Relaxed point defects in HfAg2S3 (P31m)

Each is one defect in a periodic cell, named by the atoms that it adds and removes. Nearby atoms may have rearranged, and its site needn't be the most stable one. Unless it was free, the lattice is the bulk crystal's, which may come from another functional.

Cl in place of one S atom (Ag24ClHf12S35, charge +1), loosely relaxed in r2SCAN+rVV10:
72
Lattice="9.9856 5.7652 0 0 11.5304 0 0 0 13.1626" pbc="T T T"
Ag 3.306 5.769 1.231
Ag 9.896 5.773 1.151
S 5.361 9.414 1.232
S 5.371 13.654 1.194
S 2.048 3.589 1.343
S 5.811 5.753 1.297
S 2.059 7.95 1.315
S 8.687 7.953 1.328
S 2.452 11.509 1.319
Ag 6.666 11.539 1.295
S 9.158 11.515 1.327
S 8.683 15.122 1.359
Ag 6.075 9.528 3.512
Ag 6.086 13.583 3.469
Ag 1.493 11.514 3.627
Ag 2.451 4.22 3.724
Ag 5.047 5.747 3.695
Ag 2.465 7.32 3.696
Ag 9.03 7.359 3.72
Ag 8.405 11.472 3.687
Ag 9.005 15.685 3.775
S 1.313 2.117 5.026
S 4.601 3.531 5.031
S 0.839 5.774 4.993
S 7.419 5.768 5.001
S 4.596 7.977 5.027
S 1.312 9.394 5.041
S 7.923 9.385 5.113
Cl 4.262 11.532 5.093
S 7.913 13.613 5.098
Hf 0.064 3.847 6.459
Hf 0.024 7.69 6.498
Hf 6.684 15.368 6.49
Hf 3.308 1.98 6.607
Hf 6.636 7.676 6.56
Hf 3.326 9.532 6.589
Ag 0.028 0.022 7.802
Ag 3.423 5.773 7.845
S 2.102 3.633 7.945
S 2.095 7.901 7.945
S 8.769 7.949 7.875
S 5.429 9.388 7.947
S 2.54 11.514 7.915
S 9.236 11.517 7.908
Ag 6.728 11.555 7.863
S 5.428 13.699 7.918
S 8.771 15.138 7.883
S 5.903 5.736 7.961
Ag 9.093 7.291 10.241
Ag 2.439 4.28 10.343
Ag 5.091 5.738 10.343
Ag 2.453 7.243 10.339
Ag 5.797 10.066 10.337
Ag 1.748 11.508 10.299
Ag 8.448 11.506 10.287
Ag 5.785 13.065 10.31
Ag 9.089 15.796 10.258
S 1.226 2.194 11.549
S 4.58 7.972 11.545
S 4.563 3.562 11.59
S 0.784 5.773 11.627
S 7.479 5.778 11.588
S 1.221 9.322 11.568
S 7.921 9.329 11.588
S 4.094 11.542 11.585
S 7.929 13.727 11.559
Hf 6.651 3.845 13.001
Hf 3.267 9.611 13.009
Hf 3.224 1.906 13.072
Hf 6.61 7.692 13.063
Hf 9.973 9.601 13.062
Hf 9.939 13.465 13.119

Cl in place of one S atom (Ag24ClHf12S35, charge -1), loosely relaxed in r2SCAN+rVV10:
72
Lattice="9.9856 5.7652 0 0 11.5304 0 0 0 13.1626" pbc="T T T"
Ag 3.393 5.766 1.181
S 2.127 7.954 1.227
S 2.134 3.565 1.257
S 5.911 5.747 1.34
S 8.791 7.949 1.303
S 5.423 9.372 1.284
Cl 2.629 11.515 1.286
Ag 6.737 11.524 1.267
S 9.246 11.508 1.34
S 5.42 13.665 1.264
S 8.779 15.083 1.347
Ag 0.011 11.517 1.669
Ag 2.467 4.374 3.626
Ag 2.453 7.234 3.6
Ag 4.952 5.785 3.678
Ag 5.767 10.094 3.709
Ag 8.334 11.53 3.725
Ag 5.761 13.012 3.697
Ag 9.035 7.28 3.798
Ag 9.044 15.834 3.838
Ag 1.371 11.541 4.247
S 1.322 2.4 4.938
S 4.606 8.02 4.944
S 3.966 11.544 4.923
S 4.598 3.544 4.958
S 0.758 5.774 5.022
S 7.273 5.774 4.982
S 1.32 9.158 4.975
S 7.932 9.332 5.011
S 7.935 13.748 4.983
Hf 3.293 1.976 6.466
Hf 6.626 3.847 6.469
Hf 0.013 3.859 6.524
Hf 6.611 7.703 6.474
Hf 3.323 9.585 6.466
Hf 9.974 13.446 6.532
Ag 0.013 11.499 7.707
Ag 3.26 5.782 7.788
S 8.734 7.882 7.847
Ag 6.656 11.529 7.762
S 5.775 5.759 7.872
S 2.059 7.963 7.95
S 5.389 9.373 7.9
S 2.497 11.531 7.858
S 9.15 11.52 7.932
S 5.389 13.687 7.862
S 8.702 15.147 7.902
S 2.066 3.596 7.963
Ag 5.03 5.764 10.209
Ag 9.078 7.252 10.227
Ag 1.717 11.509 10.208
Ag 5.774 13.015 10.242
Ag 2.43 7.323 10.331
Ag 5.782 10.044 10.276
Ag 8.346 11.528 10.294
Ag 9.096 15.803 10.28
Ag 2.431 4.203 10.359
S 4.666 3.601 11.525
S 4.663 7.915 11.516
S 1.257 2.103 11.596
S 0.781 5.765 11.552
S 7.458 5.763 11.597
S 7.946 9.323 11.554
S 1.259 9.398 11.61
S 4.133 11.532 11.554
S 7.932 13.707 11.564
Hf 3.417 2.03 12.923
Hf 3.44 9.492 12.915
Hf 0.03 3.823 13.044
Hf 6.758 7.693 13.119
Hf 9.978 13.443 13.061
Hf 6.774 15.351 13.115
